Relaxed structures from a DFT study of Sc on Al's site at the intrinsic stacking fault on (111) in AlP (F-43m)

They can include metastable forms, forms that only their symmetry keeps from distorting, and reference structures, such as a clean host or a free molecule. Many lattices were held, and may come from another functional. Learned potentials proposed many of the starting structures, and made any amorphous part.

A periodic cell with the fault and a point defect at one site (95 Al, 96 P and 1 Sc atoms), relaxed in r2SCAN:
192
Lattice="11.6084 -6.7021 0 0 13.4042 0 0 0 25.2968" pbc="T T T"
P 5.804 -3.35 2.358
P 9.674 -3.349 2.36
P 3.871 -0.001 2.36
P 7.739 0.001 2.361
P 1.934 3.353 2.36
P 5.805 3.352 2.359
P 9.672 3.351 2.36
P -0.001 6.702 2.359
P 3.869 6.702 2.361
P 7.738 6.701 2.36
P 1.936 10.053 2.36
P 0 0.001 2.521
Al 7.738 -4.467 3.148
Al 3.87 2.235 3.148
Al 0 8.936 3.148
Al 1.955 -1.128 3.189
Al 5.805 -1.117 3.151
Al 9.673 -1.115 3.151
Al 7.738 2.234 3.151
Al 0 2.258 3.189
Al 1.935 5.587 3.151
Al 5.803 5.586 3.151
Al 9.654 5.574 3.189
Al 3.871 8.936 3.151
P 7.74 -4.468 5.518
P 5.806 -1.118 5.521
P 9.674 -1.114 5.521
P 3.869 2.234 5.518
P 7.736 2.234 5.521
P 1.934 5.588 5.522
P 5.802 5.583 5.521
P 0 8.937 5.519
P 3.872 8.936 5.521
P 1.95 -1.125 5.551
P 0 2.252 5.551
P 9.659 5.577 5.551
Al 9.672 -5.583 6.315
Al 3.882 -2.241 6.326
Al 7.741 -2.234 6.308
Al 1.937 1.119 6.315
Al 5.803 1.116 6.308
Al 9.673 1.12 6.308
Al 0 4.483 6.326
Al 3.867 4.468 6.308
Al 7.727 4.462 6.326
Al 1.936 7.822 6.308
Al 5.806 7.818 6.308
Al 0 11.168 6.315
P 9.673 -5.584 8.683
P 3.875 -2.237 8.69
P 7.74 -2.234 8.677
P 1.936 1.118 8.683
P 5.803 1.117 8.678
P 9.673 1.119 8.678
P 0 4.475 8.69
P 3.868 4.468 8.678
P 7.733 4.465 8.69
P 1.935 7.821 8.678
P 5.805 7.819 8.677
P 0 11.169 8.683
Al 5.81 -3.354 9.477
Al 9.673 -3.35 9.475
Al 0 0 9.473
Al 3.871 0 9.475
Al 7.739 0 9.471
Al 5.799 3.349 9.478
Al 1.935 3.353 9.475
Al 9.673 3.351 9.475
Al 0 6.708 9.478
Al 3.87 6.702 9.471
Al 7.738 6.702 9.475
Al 1.936 10.053 9.475
P 9.673 -3.351 11.849
P 0 0 11.849
P 3.87 0.001 11.85
P 7.739 0.001 11.847
P 1.935 3.351 11.85
P 9.674 3.351 11.85
P 3.869 6.703 11.847
P 7.739 6.703 11.849
P 1.934 10.053 11.85
P 5.806 -3.352 11.851
P 5.802 3.35 11.852
P 0 6.705 11.852
Al 9.674 -5.585 12.641
Al 3.87 -2.234 12.638
Al 7.74 -2.233 12.642
Al 1.934 1.117 12.642
Al 5.805 1.116 12.642
Al 9.672 1.118 12.642
Al 0 4.469 12.638
Al 3.868 4.469 12.642
Al 7.739 4.469 12.638
Al 1.936 7.82 12.642
Al 5.804 7.818 12.642
Al 0 11.171 12.641
P 9.674 -5.584 15.016
P 3.867 -2.232 15.012
P 7.739 -2.232 15.017
P 1.934 1.118 15.017
P 5.805 1.118 15.018
P 9.673 1.117 15.017
P 0 4.467 15.012
P 3.869 4.47 15.017
P 7.741 4.47 15.012
P 1.935 7.82 15.017
P 5.803 7.82 15.017
P 0 11.171 15.017
Al 9.674 -3.35 15.801
Al 5.801 -3.348 15.797
Al 0 0.001 15.804
Al 3.869 0.001 15.801
Al 7.739 0.001 15.805
Al 1.934 3.352 15.801
Al 5.807 3.354 15.798
Al 9.673 3.352 15.801
Al 0 6.699 15.798
Al 3.869 6.703 15.805
Al 7.739 6.703 15.801
Al 1.935 10.054 15.801
P 9.673 -3.351 18.169
P 5.796 -3.345 18.164
P 0 0.001 18.173
P 3.869 0.002 18.17
P 7.739 0.001 18.175
P 1.935 3.351 18.17
P 5.812 3.357 18.164
P 9.675 3.352 18.17
P 0 6.694 18.164
P 3.869 6.703 18.174
P 7.739 6.704 18.169
P 1.933 10.054 18.17
Al 7.73 -4.462 18.945
Al 3.878 2.24 18.946
Al 0 8.927 18.946
Al 1.936 -1.117 18.96
Al 5.802 -1.114 18.96
Al 9.673 -1.119 18.96
Al 0 2.236 18.96
Al 7.741 2.236 18.961
Al 1.935 5.584 18.961
Al 5.806 5.588 18.96
Al 9.673 5.586 18.96
Al 3.867 8.938 18.96
P 7.721 -4.457 21.307
P 1.934 -1.116 21.33
P 5.801 -1.113 21.331
P 9.672 -1.12 21.331
P 0 2.234 21.33
P 3.887 2.246 21.308
P 7.743 2.237 21.331
P 1.935 5.582 21.331
P 5.807 5.589 21.331
P 9.675 5.586 21.33
P 0 8.917 21.308
P 3.865 8.938 21.331
Al 9.651 -5.571 22.09
Al 3.868 -2.232 22.122
Al 7.734 -2.231 22.119
Al 1.957 1.131 22.091
Al 5.808 1.121 22.119
Al 9.673 1.113 22.119
Al -0.001 4.468 22.122
Al 3.873 4.472 22.119
Al 7.74 4.47 22.122
Al 1.934 7.815 22.119
Al 5.8 7.823 22.119
Al 0 11.145 22.091
P 9.553 -5.514 24.442
P 2.056 1.188 24.443
P 0 11.031 24.443
P 3.867 -2.232 24.494
P 7.721 -2.217 24.491
P 5.827 1.126 24.491
P 9.668 1.094 24.491
P 0 4.466 24.494
P 3.887 4.485 24.491
P 7.742 4.47 24.494
P 1.94 7.796 24.491
P 5.782 7.827 24.491
Al 5.8 -3.348 25.284
Al 9.652 -3.319 25.283
Sc 0 0.001 25.293
Al 3.907 0.004 25.283
Al 7.739 0.001 25.287
Al 9.657 3.318 25.283
Al 1.956 3.383 25.283
Al 5.808 3.355 25.284
Al 0 6.698 25.284
Al 3.87 6.703 25.287
Al 7.701 6.706 25.283
Al 1.951 10.02 25.283
